Relaxed structures from a DFT study of Mo(NMe2)4 adsorbed on bare Ru(0001)

They can include metastable forms and reference structures, such as a clean host or a free molecule. Learned potentials proposed many of the starting structures, and made any amorphous part.

A slab (C8H24MoN4Ru64), relaxed in r2SCAN+rVV10 with the first 32 atoms held:
101
Lattice="10.788 0 0 -5.394 9.3427 0 0 0 30" pbc="T T F"
Ru 0 1.557 5
Ru 2.697 1.557 5
Ru 5.394 1.557 5
Ru 8.091 1.557 5
Ru -1.349 3.893 5
Ru 1.349 3.893 5
Ru 4.045 3.893 5
Ru 6.743 3.893 5
Ru -2.697 6.229 5
Ru 0 6.229 5
Ru 2.697 6.229 5
Ru 5.394 6.229 5
Ru -4.045 8.564 5
Ru -1.349 8.564 5
Ru 1.349 8.564 5
Ru 4.045 8.564 5
Ru 1.349 0.779 7.126
Ru 4.045 0.779 7.126
Ru 6.743 0.779 7.126
Ru 9.44 0.779 7.126
Ru 0 3.114 7.126
Ru 2.697 3.114 7.126
Ru 5.394 3.114 7.126
Ru 8.091 3.114 7.126
Ru -1.349 5.45 7.126
Ru 1.349 5.45 7.126
Ru 4.045 5.45 7.126
Ru 6.743 5.45 7.126
Ru -2.697 7.786 7.126
Ru 0 7.786 7.126
Ru 2.697 7.786 7.126
Ru 5.394 7.786 7.126
Ru 8.123 1.548 9.249
Ru -1.326 3.87 9.249
Ru 4.06 3.89 9.238
Ru 6.745 3.89 9.24
Ru -2.685 6.222 9.247
Ru 0.007 6.225 9.233
Ru 2.702 6.225 9.247
Ru 5.403 6.225 9.239
Ru -1.34 8.559 9.236
Ru 1.357 8.561 9.234
Ru 0.01 1.547 9.252
Ru 2.681 1.55 9.254
Ru 5.403 1.55 9.251
Ru 1.345 3.869 9.251
Ru -4.048 8.582 9.259
Ru 4.062 8.58 9.252
Ru 4.059 0.779 11.285
Ru 6.737 0.778 11.286
Ru 5.401 3.143 11.271
Ru 8.07 3.146 11.268
Ru 2.731 3.156 11.272
Ru 4.059 5.44 11.281
Ru 6.736 5.437 11.278
Ru -1.348 5.475 11.275
Ru 1.362 5.478 11.276
Ru -2.684 7.749 11.274
Ru 2.687 7.747 11.275
Ru 5.391 7.746 11.284
Ru 0.007 7.763 11.28
Ru 1.408 0.72 11.503
Ru 9.381 0.707 11.505
Ru 0.015 3.19 11.496
H 4.025 0.556 13.3
H 6.785 0.552 13.326
Mo 0.009 1.505 13.511
N 1.912 0.545 13.572
N 8.897 0.573 13.578
N -0.016 3.56 13.593
H 3.289 2.173 13.658
H 7.494 2.179 13.67
H -2.654 7.942 13.667
H -2.116 3.788 13.813
H -1.197 5.293 13.789
H 2.719 7.966 13.806
C 3.219 1.11 13.877
C 7.584 1.119 13.897
H 2.08 3.697 13.882
H 1.22 5.233 13.931
H -4.404 7.997 13.888
H 4.47 8.058 13.952
C -1.185 4.245 14.147
C -3.484 8.526 14.12
C 1.16 4.17 14.221
C 3.55 8.583 14.196
H 3.524 0.932 14.918
H 7.307 0.94 14.945
H -1.146 4.257 15.244
H -3.33 8.538 15.206
H 1.086 4.098 15.314
H 3.449 8.664 15.286
N 0.009 1.424 15.588
H 8.775 2.017 15.758
H 2.062 1.157 15.997
C 9.628 1.755 16.376
C 1.123 1.34 16.504
H 9.334 0.924 17.039
H -0.963 2.616 17.036
H 1.24 2.272 17.083
H 0.971 0.537 17.245

A slab (C8H24MoN4Ru64), relaxed in r2SCAN+rVV10 with the first 32 atoms held:
101
Lattice="10.788 0 0 -5.394 9.3427 0 0 0 30" pbc="T T F"
Ru 0 1.557 5
Ru 2.697 1.557 5
Ru 5.394 1.557 5
Ru 8.091 1.557 5
Ru -1.349 3.893 5
Ru 1.349 3.893 5
Ru 4.045 3.893 5
Ru 6.743 3.893 5
Ru -2.697 6.229 5
Ru 0 6.229 5
Ru 2.697 6.229 5
Ru 5.394 6.229 5
Ru -4.045 8.564 5
Ru -1.349 8.564 5
Ru 1.349 8.564 5
Ru 4.045 8.564 5
Ru 1.349 0.779 7.126
Ru 4.045 0.779 7.126
Ru 6.743 0.779 7.126
Ru 9.44 0.779 7.126
Ru 0 3.114 7.126
Ru 2.697 3.114 7.126
Ru 5.394 3.114 7.126
Ru 8.091 3.114 7.126
Ru -1.349 5.45 7.126
Ru 1.349 5.45 7.126
Ru 4.045 5.45 7.126
Ru 6.743 5.45 7.126
Ru -2.697 7.786 7.126
Ru 0 7.786 7.126
Ru 2.697 7.786 7.126
Ru 5.394 7.786 7.126
Ru 2.688 1.547 9.246
Ru 5.413 1.562 9.249
Ru -1.335 3.887 9.245
Ru 1.356 3.882 9.236
Ru 4.055 3.888 9.249
Ru 6.742 3.894 9.247
Ru -2.7 6.237 9.239
Ru 0.006 6.232 9.247
Ru 2.705 6.224 9.234
Ru -1.345 8.561 9.214
Ru 1.355 8.556 9.239
Ru 4.053 8.563 9.226
Ru 0.019 1.545 9.254
Ru 8.101 1.557 9.254
Ru 5.42 6.232 9.267
Ru -4.03 8.554 9.253
Ru 4.072 0.773 11.285
Ru 6.755 0.772 11.282
Ru 9.418 0.796 11.282
Ru 0.021 3.104 11.281
Ru 2.684 3.147 11.279
Ru 5.411 3.111 11.281
Ru 8.087 3.077 11.271
Ru 1.366 5.444 11.281
Ru 4.027 5.415 11.284
Ru -1.317 5.453 11.295
Ru 0.008 7.789 11.286
Ru 2.648 7.786 11.26
Ru 1.383 0.836 11.436
Ru 6.78 5.399 11.414
Ru -2.657 7.766 11.411
Ru 5.281 7.771 11.38
H -1.431 5.891 13.244
H 3.944 0.47 13.305
H 4.515 5.683 13.442
H 9.924 0.473 13.493
N 7.244 5.54 13.528
N 4.966 7.749 13.491
Mo -3.683 7.859 13.452
N 1.823 0.774 13.557
H 3.407 2.196 13.555
H -1.926 4.152 13.561
C 3.215 1.143 13.817
C -2.142 5.21 13.78
H 3.172 6.729 13.932
C 4.256 6.581 14.016
H 3.187 8.78 13.978
H -0.478 7.729 14.104
C 4.273 8.912 14.053
H 0.027 1.793 14.157
H 5.498 4.473 14.193
H 1.5 2.707 14.337
C 1.071 1.702 14.429
H 7.008 3.628 14.394
C 6.539 4.619 14.446
H -1.876 5.383 14.832
H 3.466 1.02 14.881
N -2.387 7.855 14.97
H 4.503 6.391 15.071
C -0.949 7.824 15.087
H 4.534 9.073 15.11
H 1.148 1.393 15.482
H 6.616 4.977 15.484
H -0.565 8.743 15.555
H -0.612 6.984 15.715
H -4.123 8.035 16.148
C -3.032 8 16.256
H -2.719 8.924 16.77
H -2.794 7.158 16.924

A slab (C8H24MoN4Ru64), relaxed in rev-vdW-DF2 with the first 32 atoms held:
101
Lattice="10.8452 0 0 -5.4226 9.3922 0 0 0 30.159" pbc="T T F"
Ru 0 1.565 5.027
Ru 2.711 1.565 5.027
Ru 5.423 1.565 5.027
Ru 8.134 1.565 5.027
Ru -1.356 3.914 5.027
Ru 1.356 3.914 5.027
Ru 4.066 3.914 5.027
Ru 6.779 3.914 5.027
Ru -2.711 6.262 5.027
Ru 0 6.262 5.027
Ru 2.711 6.262 5.027
Ru 5.423 6.262 5.027
Ru -4.066 8.609 5.027
Ru -1.356 8.609 5.027
Ru 1.356 8.609 5.027
Ru 4.066 8.609 5.027
Ru 1.356 0.783 7.164
Ru 4.066 0.783 7.164
Ru 6.779 0.783 7.164
Ru 9.49 0.783 7.164
Ru 0 3.131 7.164
Ru 2.711 3.131 7.164
Ru 5.423 3.131 7.164
Ru 8.134 3.131 7.164
Ru -1.356 5.479 7.164
Ru 1.356 5.479 7.164
Ru 4.066 5.479 7.164
Ru 6.779 5.479 7.164
Ru -2.711 7.827 7.164
Ru 0 7.827 7.164
Ru 2.711 7.827 7.164
Ru 5.423 7.827 7.164
Ru 0.009 1.556 9.305
Ru 2.694 1.56 9.304
Ru 5.43 1.56 9.297
Ru 8.165 1.558 9.298
Ru -1.335 3.891 9.298
Ru 1.351 3.889 9.3
Ru 4.078 3.909 9.285
Ru 6.781 3.91 9.287
Ru -2.701 6.256 9.293
Ru 0.006 6.259 9.279
Ru 2.715 6.259 9.292
Ru 5.431 6.26 9.286
Ru -4.071 8.629 9.308
Ru -1.348 8.605 9.283
Ru 1.363 8.606 9.281
Ru 4.083 8.626 9.302
Ru 4.085 0.782 11.343
Ru 6.768 0.78 11.343
Ru 2.744 3.171 11.335
Ru 5.428 3.156 11.333
Ru 8.111 3.162 11.331
Ru -1.357 5.505 11.334
Ru 1.369 5.508 11.334
Ru 4.078 5.47 11.341
Ru 6.773 5.468 11.339
Ru -2.696 7.79 11.332
Ru 0.006 7.808 11.342
Ru 2.699 7.788 11.334
Ru 5.418 7.788 11.346
Ru 1.415 0.726 11.568
Ru 9.431 0.714 11.57
Ru 0.014 3.208 11.56
H 4.034 0.57 13.383
H 6.833 0.582 13.413
N 1.912 0.54 13.65
Mo 0.011 1.515 13.597
N 8.955 0.576 13.657
H 3.28 2.187 13.749
N -0.012 3.58 13.67
H -2.674 7.979 13.712
H 7.566 2.206 13.76
H -1.188 5.331 13.84
H 2.099 3.717 13.947
H -2.121 3.819 13.894
H 2.734 8.014 13.883
C 3.217 1.116 13.967
C 7.646 1.137 13.989
H 1.233 5.262 13.998
H -4.436 8.029 13.952
H 4.498 8.096 14.021
C -1.181 4.281 14.219
C -3.507 8.56 14.184
C 1.174 4.192 14.294
C 3.576 8.63 14.274
H 3.519 0.937 15.019
H 7.374 0.957 15.048
H -1.135 4.315 15.323
H -3.34 8.556 15.277
H 1.105 4.122 15.396
H 3.481 8.709 15.373
N 0.008 1.446 15.68
H 8.835 2.094 15.847
H 2.056 1.085 16.107
C 9.685 1.802 16.468
C 1.114 1.31 16.607
H 9.367 0.965 17.127
H -0.94 2.656 17.143
H 1.267 2.243 17.193
H 0.918 0.507 17.35

A slab (C8H24MoN4Ru64), relaxed in vdW-DF2 with the first 32 atoms held:
101
Lattice="11.1785 0 0 -5.5893 9.6809 0 0 0 31.086" pbc="T T F"
Ru 0 1.613 5.181
Ru 2.795 1.613 5.181
Ru 5.589 1.613 5.181
Ru 8.384 1.613 5.181
Ru -1.398 4.034 5.181
Ru 1.398 4.034 5.181
Ru 4.191 4.034 5.181
Ru 6.987 4.034 5.181
Ru -2.795 6.455 5.181
Ru 0 6.455 5.181
Ru 2.795 6.455 5.181
Ru 5.589 6.455 5.181
Ru -4.191 8.874 5.181
Ru -1.398 8.874 5.181
Ru 1.398 8.874 5.181
Ru 4.191 8.874 5.181
Ru 1.398 0.807 7.384
Ru 4.191 0.807 7.384
Ru 6.987 0.807 7.384
Ru 9.782 0.807 7.384
Ru 0 3.227 7.384
Ru 2.795 3.227 7.384
Ru 5.589 3.227 7.384
Ru 8.384 3.227 7.384
Ru -1.398 5.647 7.384
Ru 1.398 5.647 7.384
Ru 4.191 5.647 7.384
Ru 6.987 5.647 7.384
Ru -2.795 8.068 7.384
Ru 0 8.068 7.384
Ru 2.795 8.068 7.384
Ru 5.589 8.068 7.384
Ru 0.011 1.61 9.597
Ru 2.766 1.604 9.601
Ru 5.598 1.609 9.574
Ru 8.422 1.603 9.586
Ru -1.369 4.007 9.586
Ru 1.384 4.005 9.594
Ru 4.2 4.029 9.571
Ru 6.989 4.033 9.569
Ru -2.787 6.45 9.575
Ru 0.008 6.447 9.556
Ru 5.597 6.446 9.569
Ru 2.801 6.452 9.575
Ru -4.197 8.904 9.596
Ru -1.391 8.872 9.558
Ru 1.406 8.872 9.556
Ru 4.211 8.9 9.591
Ru 4.233 0.797 11.666
Ru 6.958 0.794 11.669
Ru 5.599 3.239 11.682
Ru 8.348 3.241 11.672
Ru 2.826 3.251 11.688
Ru 4.206 5.642 11.685
Ru 6.977 5.633 11.678
Ru -1.4 5.676 11.667
Ru 1.419 5.683 11.672
Ru -2.767 8.044 11.665
Ru 2.773 8.037 11.673
Ru 5.578 8.022 11.68
Ru 0.01 8.068 11.681
Ru 1.466 0.782 12.012
Ru 9.723 0.751 11.991
Ru 0.031 3.31 11.998
Mo 0.026 1.617 14.099
H -1.198 5.567 14.096
H -2.783 8.242 14.089
N 1.881 0.479 14.175
N 9.346 0.588 14.17
N -0.062 3.768 14.168
H 4 0.679 14.292
H 7.23 0.729 14.306
H -4.533 8.189 14.346
H 3.127 2.206 14.409
H 8.057 2.286 14.393
H -2.172 4.113 14.36
H 2.054 3.879 14.5
H 1.227 5.431 14.508
H 4.678 8.357 14.468
C -1.227 4.588 14.608
H 2.921 8.35 14.561
C -3.63 8.734 14.602
C 3.1 1.162 14.705
C 8.117 1.246 14.704
C 1.143 4.379 14.812
C 3.822 8.923 14.82
H -1.185 4.791 15.684
H -3.445 8.636 15.677
H 3.153 1.097 15.797
H 8.086 1.183 15.797
H 1.055 4.324 15.904
H 3.878 9.034 15.91
N 0.051 1.641 16.251
H 9.497 2.883 16.378
H 1.645 0.333 16.795
C -0.966 2.38 17.017
C 0.828 0.882 17.238
H 9.645 1.704 17.677
H -0.501 3.136 17.671
H 0.193 0.158 17.778
H 1.254 1.554 18.001
